Relaxed point defects in LuAlO3 (Ia-3)

Each is one defect in a periodic cell, named by the atoms that it adds and removes. Nearby atoms may have rearranged, and its site needn't be the most stable one. Unless it was free, the lattice is the bulk crystal's, which may come from another functional.

One interstitial Li atom (Al16LiLu16O48, charge -1), loosely relaxed in r2SCAN:
81
Lattice="6.0778 6.0778 -6.0778 6.0778 6.0778 6.0778 6.0778 -6.0778 -6.0778" pbc="T T T"
O 11.811 0.801 -10.152
Al 10.582 0.036 -9.14
O 13.352 2.583 -8.861
O 9.446 1.234 -8.491
Al 12.154 3.038 -7.658
O 8.449 3.391 -7.263
O 8.031 -0.398 -6.836
O 11.398 1.958 -6.478
O 12.928 4.093 -6.473
O 6.883 -4.065 -6.418
Al 9.113 -1.577 -6.081
Lu 9.114 1.535 -6.077
Lu 15.197 4.55 -6.078
Al 9.095 4.509 -6.037
O 6.84 1.945 -5.699
O 10.168 -0.391 -5.307
O 8.09 5.746 -5.272
O 14.103 6.46 -5.313
O 8.67 -2.778 -4.882
O 14.558 2.724 -4.862
O 9.741 3.369 -4.842
Lu 5.771 -2.892 -4.521
Al 6.08 3.02 -4.536
Lu 12.155 3.037 -4.544
O 6.514 -0.778 -4.131
O 12.533 0.762 -4.135
O 11.754 5.321 -4.124
O 8.804 1.216 -3.676
O 15.54 4.89 -3.709
O 4.83 2.456 -3.458
O 9.374 7.27 -3.484
O 7.334 3.588 -3.432
O 13.376 8.486 -3.349
Lu 4.541 0.035 -3.054
Al 7.686 -0.018 -3.07
Al 15.209 3.085 -3.099
Lu 10.628 0 -3.037
Al 9.157 2.979 -3.02
Al 10.576 6.071 -3.041
Lu 13.688 6.082 -3.045
Al 9.144 9.14 -3.012
Al 15.139 9.137 -2.994
Lu 7.627 5.76 -2.881
O 10.967 2.373 -2.688
O 13.384 3.67 -2.708
O 4.774 -2.432 -2.62
O 2.64 1.262 -2.491
O 8.816 -1.213 -2.432
O 9.539 4.769 -2.426
O 6.546 0.741 -2
O 5.62 5.286 -1.992
O 11.762 6.845 -1.987
Al 12.189 3.021 -1.568
Lu 6.069 2.994 -1.54
Lu 12.157 9.12 -1.529
O 3.645 3.471 -1.311
O 8.532 2.632 -1.241
O 9.724 8.812 -1.207
O 4.095 -0.469 -0.794
O 8.024 6.519 -0.775
O 10.197 0.383 -0.734
O 11.359 4.089 -0.446
Lu 3.216 1.55 -0.327
Lu 6.061 -0.003 -0.053
Lu 0.03 0.03 0.022
Al 9.098 1.545 0.003
Lu 9.068 4.534 0.003
Lu 6.066 6.028 -0.023
Lu 12.106 6.062 -0.008
Al 9.094 7.68 -0.01
O 11.427 10.199 0.379
O 5.308 1.948 0.457
O 6.821 4.083 0.459
O 10.155 6.523 0.746
O 9.673 2.654 1.257
Al 6.069 3.018 1.611
Li 1.699 1.664 1.661
O 8.717 4.838 2.452
O 4.87 3.648 2.74
Al 7.623 6.08 3.013
O 6.461 5.347 4.115

One interstitial Li atom (Al16LiLu16O48, atomic moments summing to 0.6 μB), loosely relaxed in r2SCAN:
81
Lattice="6.0778 6.0778 -6.0778 6.0778 6.0778 6.0778 6.0778 -6.0778 -6.0778" pbc="T T T"
O 11.83 0.792 -10.159
Al 10.598 0.021 -9.137
Al 9.077 3.057 -9.072
O 13.357 2.542 -8.858
O 9.465 1.23 -8.5
Al 12.159 3.045 -7.658
O 8.462 3.391 -7.272
O 8.036 -0.389 -6.838
O 11.392 1.972 -6.481
O 12.934 4.092 -6.469
O 6.868 -4.06 -6.403
Lu 6.097 -6.055 -6.085
Al 9.108 -1.574 -6.081
Lu 12.123 -0.022 -6.095
Lu 9.113 1.543 -6.074
Lu 15.196 4.536 -6.08
Al 9.095 4.508 -6.039
O 6.846 1.962 -5.689
O 10.162 -0.389 -5.305
O 8.078 5.744 -5.275
O 14.113 6.465 -5.306
O 8.639 -2.766 -4.878
O 14.562 2.7 -4.864
O 9.728 3.372 -4.834
Lu 5.822 -2.936 -4.515
Al 6.081 3.036 -4.53
Lu 12.152 3.039 -4.533
O 6.471 -0.784 -4.123
O 12.53 0.761 -4.134
O 11.751 5.312 -4.11
O 8.786 1.215 -3.661
O 15.549 4.881 -3.703
O 4.827 2.447 -3.46
O 9.381 7.269 -3.513
O 7.32 3.61 -3.399
O 13.39 8.506 -3.367
Al 7.668 -0.03 -3.07
Al 15.193 3.082 -3.097
Lu 10.619 0.002 -3.036
Lu 4.538 0.081 -3.011
Al 9.147 2.981 -3.017
Al 10.576 6.072 -3.032
Lu 13.698 6.084 -3.045
Al 9.156 9.138 -3.012
Lu 7.625 5.799 -2.943
O 10.956 2.389 -2.673
O 13.376 3.672 -2.696
O 4.795 -2.427 -2.647
O 2.634 1.261 -2.484
O 8.804 -1.224 -2.438
O 9.506 4.784 -2.411
O 6.537 0.737 -1.988
O 5.663 5.281 -1.995
O 11.767 6.851 -1.987
Al 12.174 3.038 -1.55
Lu 6.007 2.952 -1.547
Lu 12.162 9.122 -1.539
O 3.646 3.473 -1.307
O 8.516 2.669 -1.224
O 9.721 8.784 -1.209
O 4.099 -0.469 -0.786
O 8.029 6.457 -0.784
O 10.187 0.389 -0.744
O 11.348 4.1 -0.4
Lu 3.206 1.548 -0.312
Lu 6.068 -0.012 -0.023
Al 9.098 1.554 0.002
Lu 9.074 4.526 0.018
Lu 12.128 6.083 -0.011
Al 9.093 7.644 -0.011
O 6.834 4.094 0.401
O 11.422 10.199 0.375
O 5.315 1.954 0.452
O 10.153 6.47 0.75
O 9.699 2.679 1.246
Li 1.72 1.675 1.647
Al 6.085 3.039 1.588
O 8.75 4.845 2.43
O 4.875 3.65 2.723
Al 7.631 6.075 3.002
O 6.471 5.336 4.1

One interstitial Li atom (Al32LiLu32O96, charge +1), relaxed in r2SCAN:
161
Lattice="0 0 -12.1556 0 12.1556 0 12.1556 0 0" pbc="T T T"
Lu 6.091 6.088 -12.154
Al 3.028 10.6 -12.151
Lu 12.14 0.024 -12.134
O 5.306 1.976 -11.772
O 6.846 4.102 -11.764
O 0.772 8.074 -11.779
O 11.383 10.192 -11.76
O 8.042 0.361 -11.367
O 4.113 5.713 -11.389
O 10.175 6.458 -11.39
O 1.973 11.79 -11.382
O 9.57 2.695 -10.914
O 2.493 3.427 -10.931
O 8.484 8.733 -10.929
O 3.651 9.48 -10.926
Lu 0.329 3.251 -10.663
Al 6.054 3.049 -10.595
Al 0.001 9.121 -10.589
Lu 6.063 9.12 -10.598
O 0.426 5.379 -10.208
O 6.443 6.863 -10.169
O 5.688 11.382 -10.175
O 11.731 0.64 -10.106
O 3.398 1.23 -9.722
Li 10.618 1.924 -9.696
O 8.741 4.911 -9.719
O 2.699 7.323 -9.726
O 9.434 10.837 -9.737
O 4.839 3.659 -9.462
O 10.93 8.485 -9.467
O 1.235 9.727 -9.471
O 7.262 2.452 -9.44
Al 3.081 3.032 -9.089
Al 8.926 3.195 -9.114
Al 1.587 6.11 -9.101
Lu 4.524 6.094 -9.11
Al 7.615 6.12 -9.096
Lu 10.601 6.14 -9.134
Al 3.046 9.121 -9.114
Al 9.091 9.085 -9.11
Lu 1.57 12.126 -9.105
Lu 7.618 12.117 -9.108
Al 4.516 12.153 -9.112
Al 10.585 11.927 -9.034
O 10.949 3.562 -8.865
O 1.255 2.434 -8.788
O 4.841 8.507 -8.754
O 7.291 9.722 -8.758
O 9.501 1.126 -8.529
O 2.681 4.85 -8.507
O 8.76 7.319 -8.489
O 3.394 10.924 -8.498
O 0.384 6.838 -8.05
O 5.694 0.764 -8.049
O 6.457 5.307 -8.049
O 11.806 11.286 -7.991
Al 0.009 3.027 -7.658
Lu 6.02 3.029 -7.61
Lu 0.038 9.085 -7.605
Al 6.067 9.116 -7.631
O 3.658 2.683 -7.297
O 8.513 3.39 -7.316
O 2.424 8.76 -7.304
O 9.721 9.468 -7.301
O 10.183 5.672 -6.882
O 1.975 0.39 -6.849
O 4.096 6.459 -6.843
O 8.055 11.765 -6.843
O 11.392 1.957 -6.49
O 0.766 4.089 -6.476
O 6.847 8.054 -6.458
O 5.304 10.178 -6.451
Lu 9.124 1.539 -6.071
Al 3.036 1.56 -6.068
Lu 3.037 4.528 -6.061
Al 9.122 4.514 -6.08
Lu 6.074 6.079 -6.069
Lu 12.145 6.062 -6.076
Al 3.038 7.64 -6.071
Lu 9.115 7.637 -6.061
Lu 3.046 10.598 -6.063
Al 9.116 10.587 -6.066
Lu 6.08 12.152 -6.067
Lu 0.015 12.141 -6.045
O 6.851 1.982 -5.701
O 5.299 4.101 -5.688
O 11.386 8.043 -5.683
O 0.788 10.163 -5.673
O 4.099 0.384 -5.302
O 8.062 5.692 -5.316
O 1.97 6.458 -5.311
O 10.179 11.773 -5.304
O 9.734 3.382 -4.861
O 2.422 2.688 -4.846
O 3.649 8.761 -4.843
O 8.506 9.467 -4.839
Lu 0.006 3.031 -4.522
Al 6.079 3.038 -4.516
Al 0.003 9.105 -4.503
Lu 6.079 9.116 -4.517
O 0.385 0.774 -4.084
O 11.771 5.293 -4.103
O 5.698 6.847 -4.094
O 6.463 11.384 -4.093
O 8.763 1.228 -3.655
O 3.391 4.852 -3.651
O 9.465 7.306 -3.654
O 2.685 10.931 -3.641
O 4.852 2.424 -3.394
O 7.308 3.658 -3.401
O 1.236 8.505 -3.382
O 10.932 9.733 -3.385
Al 9.114 3.037 -3.052
Al 10.59 6.077 -3.054
Al 1.566 0.003 -3.024
Lu 10.596 0.002 -3.029
Al 3.042 3.041 -3.043
Lu 1.56 6.09 -3.048
Al 4.517 6.08 -3.034
Lu 7.632 6.079 -3.044
Al 3.042 9.119 -3.033
Al 9.118 9.116 -3.032
Lu 4.526 12.151 -3.041
Al 7.643 12.154 -3.035
O 10.925 2.428 -2.677
O 1.228 3.647 -2.684
O 7.309 8.504 -2.68
O 4.85 9.731 -2.683
O 2.687 1.235 -2.415
O 9.479 4.843 -2.429
O 3.394 7.307 -2.42
O 8.768 10.929 -2.418
O 6.466 0.771 -1.972
O 5.694 5.308 -1.972
O 11.769 6.865 -2.007
O 0.38 11.408 -1.954
Lu 6.084 3.044 -1.562
Al 12.152 3.046 -1.56
Lu 0.015 9.149 -1.553
Al 6.078 9.117 -1.562
O 8.49 2.689 -1.25
O 3.664 3.395 -1.24
O 9.732 8.762 -1.224
O 2.427 9.479 -1.227
O 10.164 0.402 -0.753
O 1.971 5.691 -0.768
O 8.063 6.449 -0.784
O 4.093 11.776 -0.769
O 11.401 4.111 -0.361
O 5.307 8.059 -0.382
O 6.848 10.175 -0.381
O 0.792 2.014 -0.349
Lu 3.068 1.545 -0.028
Al 9.055 1.556 -0.016
Al 3.083 4.543 -0.035
Lu 9.118 4.524 -0.038
Lu 12.14 6.133 -0.045
Lu 3.047 7.645 -0.002
Al 9.11 7.635 -0.008
Lu 9.108 10.586 0.001
Lu 6.072 12.145 -0.001
